Relaxed structures from a DFT study of interstitial Cu at the threading edge (a-type) dislocation in GaN (P63mc)

They can include metastable forms and reference structures, such as a clean host or a free molecule. Learned potentials proposed many of the starting structures, and made any amorphous part.

The defect in the dipole's cell (CuGa340N340, charge -3), relaxed in r2SCAN:
681
Lattice="27.1054 0 -0.0001 1.511 27.6512 -0.0001 0 0 10.3674" pbc="T T T"
Ga 19.521 1.538 -0.001
Ga 12.819 1.772 0
Ga 26.249 1.759 0
Ga 2.557 1.945 0
Ga 9.425 1.954 0
Ga 4.12 4.735 0.001
Ga 7.868 4.753 0.001
Ga 19.523 7.011 0
Ga 22.717 7.034 -0.001
Ga 16.338 7.071 0
Ga 1.944 7.35 -0.001
Ga 10.045 7.399 0
Ga 17.976 9.808 0.002
Ga 21.073 9.777 0.002
Ga 14.91 9.937 0.004
Ga 24.162 9.853 0.003
Ga 27.195 10.039 0.004
Ga 11.897 10.126 0.005
Ga 3.012 10.371 0.001
Ga 8.97 10.412 0.002
Ga 16.489 12.681 0.002
Ga 25.595 12.753 0.002
Ga 13.499 12.891 0.003
Ga 1.446 13.052 0.003
Ga 10.527 13.119 0.006
Ga 4.453 13.261 0.006
Ga 7.515 13.281 0.007
Ga 12.072 15.858 0.006
Ga 2.903 15.969 0.007
Ga 9.044 16.01 0.009
Ga 5.972 16.051 0.009
Ga 13.666 18.606 0.005
Ga 1.304 18.685 0.005
Ga 10.607 18.747 0.009
Ga 4.393 18.796 0.008
Ga 7.506 18.815 0.009
Ga 15.401 21.317 0.009
Ga 26.671 21.366 0.008
Ga 2.723 21.502 0.005
Ga 12.268 21.461 0.006
Ga 5.91 21.567 0.006
Ga 9.098 21.551 0.006
Ga 21.034 23.626 0.012
Ga 17.483 23.909 0.001
Ga 24.59 23.931 0.001
Ga 14.108 24.1 0.002
Ga 27.984 24.126 0.003
Ga 10.791 24.243 0.002
Ga 4.213 24.26 0.002
Ga 7.506 24.3 0.003
Ga 15.93 26.668 0.002
Ga 26.152 26.674 0.002
Ga 2.453 26.858 0.002
Ga 12.544 26.852 0.001
Ga 5.838 27.009 0
Ga 9.172 27.006 0
Cu 21.028 20.393 0.412
N 17.978 9.817 1.948
N 21.077 9.783 1.946
N 24.168 9.861 1.946
N 27.21 10.053 1.947
N 3.036 10.375 1.93
N 8.943 10.417 1.931
N 5.989 10.649 1.908
N 19.525 12.562 1.934
N 22.573 12.584 1.934
N 16.499 12.698 1.943
N 25.585 12.77 1.941
N 13.506 12.91 1.948
N 1.439 13.062 1.942
N 10.531 13.132 1.945
N 4.44 13.289 1.937
N 7.527 13.31 1.938
N 21.037 15.292 1.901
N 18.036 15.418 1.929
N 24.033 15.463 1.928
N 15.073 15.676 1.944
N 26.984 15.775 1.941
N 12.08 15.874 1.949
N 2.893 15.985 1.945
N 9.055 16.027 1.948
N 5.972 16.064 1.948
N 19.561 18.083 1.902
N 22.498 18.103 1.901
N 16.668 18.432 1.93
N 25.389 18.491 1.928
N 13.662 18.618 1.949
N 1.307 18.693 1.947
N 19.522 1.524 1.965
N 16.194 1.584 1.965
N 22.856 1.572 1.965
N 26.252 1.734 1.964
N 12.817 1.752 1.964
N 2.561 1.92 1.967
N 9.422 1.934 1.967
N 5.995 2.098 1.973
N 17.885 4.277 1.961
N 21.163 4.264 1.961
N 24.467 4.338 1.961
N 14.592 4.372 1.962
N 0.725 4.502 1.964
N 11.248 4.541 1.965
N 4.164 4.715 1.972
N 7.823 4.734 1.973
N 19.525 7.011 1.955
N 22.73 7.034 1.955
N 16.326 7.075 1.957
N 25.95 7.148 1.957
N 13.125 7.213 1.958
N 2.09 7.365 1.956
N 9.896 7.417 1.957
N 5.212 7.799 1.957
N 6.78 7.81 1.958
N 14.907 9.952 1.951
N 11.879 10.144 1.95
N 4.394 18.8 1.952
N 7.51 18.82 1.953
N 10.61 18.756 1.952
N 18.465 21.161 1.963
N 23.588 21.185 1.962
N 15.414 21.31 1.963
N 26.657 21.353 1.961
N 2.719 21.492 1.958
N 9.1 21.544 1.959
N 12.274 21.456 1.958
N 5.91 21.558 1.958
N 21.032 23.61 1.985
N 17.474 23.893 1.967
N 24.597 23.91 1.966
N 14.107 24.074 1.963
N 27.986 24.095 1.963
N 4.213 24.235 1.963
N 10.793 24.222 1.963
N 7.507 24.28 1.963
N 19.347 26.447 1.971
N 22.719 26.448 1.97
N 15.928 26.642 1.966
N 26.154 26.643 1.966
N 2.453 26.826 1.964
N 12.544 26.825 1.965
N 5.834 26.98 1.967
N 9.176 26.98 1.967
Ga 19.844 19.933 2.42
Ga 22.213 19.952 2.421
Ga 17.851 0.657 2.591
Ga 21.192 0.657 2.591
Ga 14.47 0.827 2.593
Ga 24.588 0.826 2.593
Ga 0.891 1.01 2.594
Ga 11.082 1.012 2.594
Ga 4.309 1.183 2.591
Ga 7.679 1.184 2.591
Ga 16.221 3.43 2.592
Ga 19.521 3.37 2.593
Ga 22.828 3.416 2.592
Ga 12.884 3.589 2.593
Ga 26.183 3.568 2.593
Ga 2.481 3.757 2.597
Ga 9.501 3.774 2.596
Ga 5.995 3.974 2.598
Ga 17.911 6.117 2.594
Ga 21.134 6.103 2.594
Ga 14.69 6.213 2.594
Ga 24.37 6.175 2.593
Ga 0.525 6.333 2.593
Ga 11.453 6.376 2.593
Ga 3.815 6.53 2.595
Ga 8.178 6.552 2.596
Ga 19.52 8.848 2.595
Ga 16.404 8.914 2.597
Ga 22.648 8.869 2.596
Ga 25.754 8.98 2.598
Ga 13.325 9.053 2.599
Ga 1.699 9.184 2.601
Ga 10.293 9.243 2.601
Ga 4.611 9.551 2.596
Ga 7.379 9.567 2.596
Ga 21.057 11.613 2.591
Ga 17.981 11.65 2.594
Ga 24.129 11.693 2.594
Ga 14.944 11.794 2.598
Ga 27.153 11.893 2.597
Ga 11.946 11.993 2.598
Ga 3.008 12.194 2.598
Ga 8.973 12.236 2.599
Ga 5.989 12.403 2.6
Ga 19.513 14.385 2.582
Ga 22.573 14.407 2.582
Ga 16.493 14.534 2.593
Ga 25.588 14.604 2.592
Ga 13.52 14.76 2.595
Ga 1.442 14.894 2.596
Ga 10.526 14.963 2.599
Ga 4.45 15.093 2.602
Ga 7.507 15.114 2.602
Ga 21.036 17.092 2.555
Ga 18.038 17.246 2.578
Ga 24.032 17.289 2.577
Ga 15.114 17.528 2.589
Ga 26.952 17.616 2.589
Ga 12.102 17.714 2.598
Ga 2.874 17.809 2.599
Ga 5.957 17.887 2.601
Ga 9.047 17.852 2.601
Ga 16.898 20.256 2.606
Ga 25.166 20.308 2.605
Ga 1.167 20.52 2.6
Ga 13.807 20.454 2.599
Ga 4.329 20.63 2.598
Ga 10.668 20.59 2.598
Ga 7.503 20.652 2.598
Ga 19.116 22.904 2.586
Ga 22.949 22.925 2.586
Ga 15.732 23.125 2.588
Ga 26.348 23.164 2.588
Ga 2.581 23.322 2.592
Ga 12.414 23.288 2.592
Ga 5.87 23.394 2.594
Ga 9.137 23.382 2.594
Ga 21.032 25.516 2.587
Ga 17.588 25.718 2.594
Ga 24.485 25.732 2.594
Ga 14.194 25.905 2.594
Ga 27.898 25.923 2.594
Ga 4.174 26.076 2.593
Ga 7.506 26.125 2.592
Ga 10.83 26.064 2.592
N 20.236 19.873 4.424
N 21.823 19.885 4.425
N 17.915 6.125 4.547
N 21.127 6.112 4.547
N 14.714 6.217 4.547
N 24.345 6.183 4.546
N 0.444 6.329 4.543
N 11.537 6.368 4.544
N 3.559 6.497 4.525
N 8.44 6.517 4.525
N 19.517 8.844 4.54
N 16.406 8.906 4.541
N 22.642 8.865 4.539
N 13.343 9.041 4.541
N 25.738 8.972 4.538
N 1.661 9.17 4.536
N 10.335 9.225 4.538
N 4.539 9.54 4.508
N 7.454 9.556 4.509
N 17.97 11.633 4.533
N 21.056 11.599 4.531
N 24.138 11.677 4.532
N 14.938 11.78 4.539
N 27.158 11.881 4.537
N 11.942 11.975 4.541
N 3.005 12.19 4.529
N 8.979 12.231 4.531
N 5.99 12.368 4.52
N 19.502 14.355 4.515
N 22.586 14.377 4.514
N 16.489 14.524 4.531
N 25.594 14.596 4.529
N 13.511 14.74 4.54
N 1.45 14.883 4.535
N 10.519 14.951 4.54
N 4.457 15.076 4.535
N 7.5 15.097 4.537
N 21.039 17.022 4.472
N 18.071 17.246 4.506
N 24.003 17.291 4.505
N 15.131 17.509 4.536
N 26.938 17.603 4.534
N 12.106 17.7 4.544
N 2.869 17.798 4.542
N 9.044 17.84 4.545
N 5.953 17.877 4.544
N 17.847 0.687 4.559
N 21.197 0.688 4.559
N 14.471 0.851 4.557
N 24.586 0.854 4.556
N 0.887 1.037 4.558
N 11.085 1.034 4.558
N 4.312 1.214 4.562
N 7.676 1.213 4.562
N 19.52 3.39 4.554
N 22.826 3.439 4.553
N 16.221 3.45 4.554
N 12.894 3.606 4.554
N 26.173 3.589 4.553
N 2.464 3.774 4.56
N 9.518 3.787 4.561
N 5.996 4.037 4.573
N 17.088 20.237 4.552
N 24.98 20.293 4.551
N 13.871 20.443 4.554
N 28.211 20.514 4.553
N 4.31 20.628 4.551
N 7.502 20.649 4.551
N 10.685 20.584 4.552
N 19.19 22.934 4.558
N 22.878 22.956 4.557
N 15.76 23.129 4.555
N 26.321 23.171 4.554
N 2.571 23.331 4.554
N 12.423 23.293 4.555
N 5.867 23.402 4.554
N 9.139 23.387 4.554
N 21.032 25.564 4.566
N 17.596 25.736 4.561
N 24.477 25.753 4.561
N 14.199 25.922 4.558
N 27.893 25.944 4.557
N 4.175 26.097 4.557
N 7.505 26.14 4.557
N 10.829 26.082 4.558
Ga 4.884 7.713 5.092
Ga 7.11 7.728 5.092
Ga 19.646 18.112 5.147
Ga 22.417 18.132 5.148
Ga 19.521 1.541 5.183
Ga 16.192 1.603 5.183
Ga 22.857 1.595 5.183
Ga 12.821 1.769 5.184
Ga 26.247 1.755 5.184
Ga 2.555 1.941 5.184
Ga 9.427 1.951 5.183
Ga 5.995 2.13 5.181
Ga 17.885 4.285 5.183
Ga 21.161 4.274 5.183
Ga 14.597 4.38 5.181
Ga 24.461 4.35 5.181
Ga 0.706 4.509 5.179
Ga 11.267 4.543 5.179
Ga 4.12 4.734 5.185
Ga 7.869 4.752 5.185
Ga 19.523 7.012 5.184
Ga 22.717 7.035 5.183
Ga 16.338 7.073 5.184
Ga 25.906 7.146 5.182
Ga 13.171 7.207 5.182
Ga 1.943 7.352 5.183
Ga 10.045 7.399 5.183
Ga 17.976 9.81 5.187
Ga 21.073 9.778 5.186
Ga 14.913 9.942 5.188
Ga 24.162 9.855 5.187
Ga 27.192 10.045 5.188
Ga 11.898 10.128 5.189
Ga 3.011 10.373 5.185
Ga 8.97 10.412 5.186
Ga 5.99 10.572 5.175
Ga 19.52 12.554 5.183
Ga 22.578 12.576 5.183
Ga 16.497 12.695 5.185
Ga 25.587 12.768 5.185
Ga 13.502 12.895 5.188
Ga 1.444 13.056 5.188
Ga 10.528 13.12 5.19
Ga 4.452 13.262 5.19
Ga 7.515 13.283 5.191
Ga 21.038 15.275 5.178
Ga 18.052 15.43 5.177
Ga 24.019 15.475 5.177
Ga 15.076 15.664 5.186
Ga 26.984 15.768 5.186
Ga 12.078 15.86 5.191
Ga 2.898 15.971 5.192
Ga 9.046 16.012 5.194
Ga 5.97 16.052 5.193
Ga 16.721 18.412 5.194
Ga 25.34 18.474 5.194
Ga 13.69 18.603 5.192
Ga 1.281 18.681 5.192
Ga 10.617 18.746 5.194
Ga 4.384 18.795 5.193
Ga 7.507 18.815 5.193
Ga 18.829 21.104 5.172
Ga 23.231 21.128 5.171
Ga 15.546 21.289 5.185
Ga 26.529 21.338 5.185
Ga 2.674 21.494 5.188
Ga 9.11 21.547 5.189
Ga 12.319 21.452 5.189
Ga 5.898 21.563 5.189
Ga 21.032 23.679 5.193
Ga 17.513 23.888 5.19
Ga 24.559 23.908 5.191
Ga 14.131 24.08 5.185
Ga 27.962 24.106 5.186
Ga 10.801 24.235 5.186
Ga 4.204 24.252 5.186
Ga 7.506 24.294 5.186
Ga 19.346 26.476 5.185
Ga 22.719 26.479 5.185
Ga 15.937 26.659 5.186
Ga 26.144 26.665 5.187
Ga 2.447 26.85 5.185
Ga 12.549 26.844 5.185
Ga 5.836 27.004 5.184
Ga 9.174 27.002 5.184
N 19.568 18.115 7.049
N 22.491 18.134 7.049
N 19.522 1.523 7.148
N 16.195 1.583 7.149
N 22.856 1.571 7.149
N 26.251 1.732 7.148
N 12.818 1.75 7.148
N 2.56 1.92 7.15
N 17.885 4.277 7.145
N 21.163 4.264 7.144
N 24.467 4.338 7.145
N 14.592 4.372 7.146
N 0.725 4.502 7.147
N 11.248 4.54 7.148
N 19.525 7.012 7.139
N 22.73 7.034 7.139
N 16.327 7.075 7.14
N 25.95 7.148 7.14
N 13.125 7.214 7.142
N 2.089 7.365 7.139
N 9.896 7.417 7.14
N 5.211 7.799 7.141
N 6.78 7.81 7.141
N 17.978 9.818 7.132
N 21.077 9.784 7.13
N 24.168 9.863 7.13
N 14.907 9.953 7.134
N 11.879 10.144 7.134
N 27.21 10.054 7.13
N 3.036 10.375 7.114
N 8.943 10.417 7.114
N 5.989 10.649 7.092
N 19.525 12.566 7.119
N 22.573 12.588 7.118
N 16.501 12.702 7.125
N 25.584 12.774 7.123
N 13.507 12.912 7.132
N 1.438 13.064 7.126
N 10.532 13.132 7.129
N 4.44 13.29 7.121
N 7.527 13.311 7.122
N 21.037 15.302 7.099
N 18.041 15.427 7.106
N 24.028 15.471 7.106
N 15.075 15.679 7.129
N 26.982 15.778 7.126
N 12.082 15.875 7.132
N 2.892 15.986 7.129
N 9.056 16.027 7.132
N 5.972 16.065 7.131
N 16.675 18.434 7.126
N 25.382 18.493 7.125
N 13.668 18.617 7.132
N 1.301 18.692 7.131
N 4.392 18.8 7.135
N 7.51 18.82 7.136
N 10.613 18.755 7.136
N 18.566 21.138 7.083
N 23.488 21.161 7.082
N 15.447 21.306 7.124
N 26.624 21.35 7.123
N 2.707 21.49 7.136
N 9.103 21.543 7.14
N 12.286 21.454 7.136
N 5.907 21.557 7.14
N 14.11 24.07 7.145
N 27.982 24.091 7.144
N 4.211 24.234 7.145
N 10.795 24.22 7.145
N 7.507 24.279 7.146
N 15.93 26.638 7.15
N 26.152 26.639 7.149
N 2.452 26.824 7.147
N 12.545 26.824 7.148
N 5.834 26.979 7.15
N 9.422 1.933 7.15
N 5.995 2.098 7.157
N 4.163 4.715 7.155
N 7.823 4.734 7.156
N 21.032 23.612 7.172
N 17.482 23.879 7.153
N 24.589 23.896 7.152
N 19.348 26.446 7.156
N 22.717 26.446 7.156
N 9.177 26.979 7.15
Ga 21.036 17.121 7.731
Ga 17.852 0.655 7.776
Ga 21.192 0.655 7.776
Ga 14.471 0.825 7.776
Ga 24.587 0.823 7.776
Ga 0.891 1.009 7.777
Ga 11.082 1.011 7.777
Ga 4.309 1.183 7.775
Ga 7.679 1.184 7.774
Ga 16.221 3.429 7.776
Ga 19.521 3.369 7.776
Ga 22.828 3.415 7.776
Ga 12.885 3.588 7.776
Ga 26.182 3.567 7.776
Ga 2.48 3.757 7.78
Ga 9.501 3.774 7.78
Ga 5.995 3.974 7.781
Ga 17.911 6.117 7.778
Ga 21.134 6.103 7.777
Ga 14.69 6.213 7.777
Ga 24.37 6.175 7.777
Ga 0.525 6.333 7.777
Ga 11.453 6.376 7.777
Ga 3.815 6.53 7.779
Ga 8.178 6.552 7.78
Ga 19.52 8.849 7.779
Ga 16.405 8.915 7.781
Ga 22.647 8.87 7.779
Ga 25.754 8.981 7.782
Ga 13.326 9.053 7.782
Ga 1.698 9.185 7.784
Ga 10.294 9.243 7.785
Ga 4.611 9.551 7.78
Ga 7.379 9.567 7.779
Ga 21.057 11.615 7.775
Ga 17.981 11.652 7.778
Ga 24.129 11.695 7.777
Ga 14.946 11.796 7.78
Ga 27.151 11.895 7.779
Ga 11.947 11.993 7.782
Ga 3.008 12.194 7.782
Ga 8.973 12.236 7.783
Ga 5.989 12.403 7.784
Ga 19.511 14.39 7.768
Ga 22.575 14.412 7.768
Ga 16.498 14.54 7.774
Ga 25.583 14.609 7.773
Ga 13.521 14.762 7.78
Ga 1.441 14.896 7.781
Ga 10.527 14.964 7.783
Ga 4.449 15.094 7.785
Ga 7.507 15.115 7.786
Ga 18.061 17.259 7.762
Ga 24.009 17.302 7.763
Ga 15.119 17.53 7.781
Ga 26.948 17.619 7.782
Ga 12.105 17.715 7.782
Ga 2.871 17.811 7.784
Ga 5.956 17.887 7.784
Ga 9.048 17.853 7.784
Ga 19.894 19.935 7.768
Ga 22.163 19.954 7.767
Ga 16.945 20.269 7.77
Ga 25.119 20.321 7.769
Ga 1.149 20.522 7.772
Ga 13.826 20.456 7.772
Ga 4.324 20.631 7.777
Ga 10.674 20.59 7.777
Ga 7.503 20.652 7.779
Ga 19.127 22.883 7.784
Ga 22.937 22.904 7.783
Ga 15.732 23.121 7.772
Ga 26.347 23.16 7.773
Ga 2.58 23.32 7.774
Ga 12.415 23.287 7.774
Ga 5.87 23.393 7.776
Ga 9.138 23.381 7.776
Ga 21.032 25.51 7.778
Ga 17.59 25.71 7.775
Ga 24.482 25.724 7.775
Ga 14.195 25.903 7.775
Ga 27.897 25.92 7.775
Ga 4.174 26.075 7.775
Ga 7.506 26.124 7.775
Ga 10.83 26.063 7.775
N 19.562 19.795 9.641
N 22.502 19.82 9.641
N 17.849 0.681 9.744
N 21.195 0.682 9.744
N 14.468 0.857 9.74
N 24.589 0.861 9.739
N 0.89 1.043 9.741
N 11.082 1.04 9.741
N 4.313 1.217 9.745
N 7.675 1.216 9.745
N 16.222 3.449 9.737
N 19.52 3.388 9.738
N 22.825 3.438 9.737
N 12.893 3.608 9.737
N 26.173 3.592 9.737
N 2.465 3.776 9.744
N 9.517 3.789 9.744
N 17.915 6.124 9.731
N 21.127 6.111 9.731
N 14.714 6.216 9.73
N 24.345 6.183 9.73
N 0.444 6.329 9.727
N 11.537 6.368 9.727
N 3.56 6.497 9.708
N 8.44 6.518 9.709
N 19.517 8.843 9.724
N 16.406 8.904 9.725
N 22.641 8.864 9.723
N 13.341 9.037 9.724
N 25.738 8.97 9.722
N 1.663 9.166 9.719
N 10.334 9.224 9.721
N 4.54 9.539 9.691
N 7.454 9.556 9.692
N 17.97 11.632 9.717
N 21.056 11.597 9.714
N 24.138 11.675 9.716
N 14.931 11.77 9.721
N 27.165 11.87 9.719
N 11.939 11.972 9.725
N 3.008 12.187 9.713
N 8.978 12.229 9.715
N 5.991 12.367 9.703
N 19.5 14.356 9.701
N 22.588 14.378 9.7
N 16.467 14.498 9.712
N 25.616 14.569 9.711
N 13.502 14.734 9.724
N 1.459 14.877 9.719
N 10.515 14.948 9.723
N 4.461 15.073 9.719
N 7.5 15.095 9.72
N 21.038 17.062 9.658
N 18.003 17.183 9.687
N 24.069 17.228 9.687
N 15.095 17.5 9.722
N 26.972 17.594 9.72
N 12.088 17.695 9.727
N 2.886 17.793 9.725
N 9.038 17.837 9.727
N 5.958 17.874 9.727
N 16.825 20.266 9.714
N 25.24 20.325 9.713
N 13.777 20.446 9.727
N 1.196 20.517 9.726
N 4.338 20.628 9.73
N 7.501 20.649 9.732
N 10.655 20.583 9.731
N 15.719 23.148 9.743
N 26.362 23.192 9.742
N 2.588 23.339 9.738
N 12.406 23.301 9.739
N 5.872 23.405 9.737
N 9.134 23.391 9.738
N 17.584 25.751 9.741
N 24.489 25.769 9.74
N 14.189 25.936 9.739
N 27.902 25.959 9.739
N 4.179 26.104 9.74
N 7.505 26.144 9.74
N 10.824 26.089 9.741
N 5.996 4.039 9.757
N 19.117 22.923 9.752
N 22.952 22.949 9.751
N 21.033 25.533 9.756
Ga 4.885 7.713 10.276
Ga 7.111 7.728 10.276
Ga 21.038 15.295 10.343
Ga 19.564 18.074 10.337
Ga 22.497 18.097 10.335
Ga 16.686 18.422 10.348
Ga 25.372 18.485 10.348
Ga 16.193 1.601 10.366
Ga 22.856 1.593 10.366
Ga 5.995 2.133 10.364
Ga 17.885 4.284 10.366
Ga 21.16 4.273 10.366
Ga 24.46 4.35 10.365
Ga 14.598 4.379 10.365
Ga 0.707 4.51 10.363
Ga 11.266 4.544 10.362
Ga 25.906 7.145 10.366
Ga 13.17 7.204 10.366
Ga 5.99 10.571 10.359
Ga 19.521 12.554 10.366
Ga 22.577 12.576 10.366
Ga 18.026 15.4 10.362
Ga 24.046 15.445 10.362
Ga 15.067 15.659 10.366
Ga 26.991 15.762 10.366
Ga 18.501 21.114 10.364
Ga 23.557 21.145 10.364
Ga 19.346 26.465 10.366
Ga 22.719 26.468 10.366
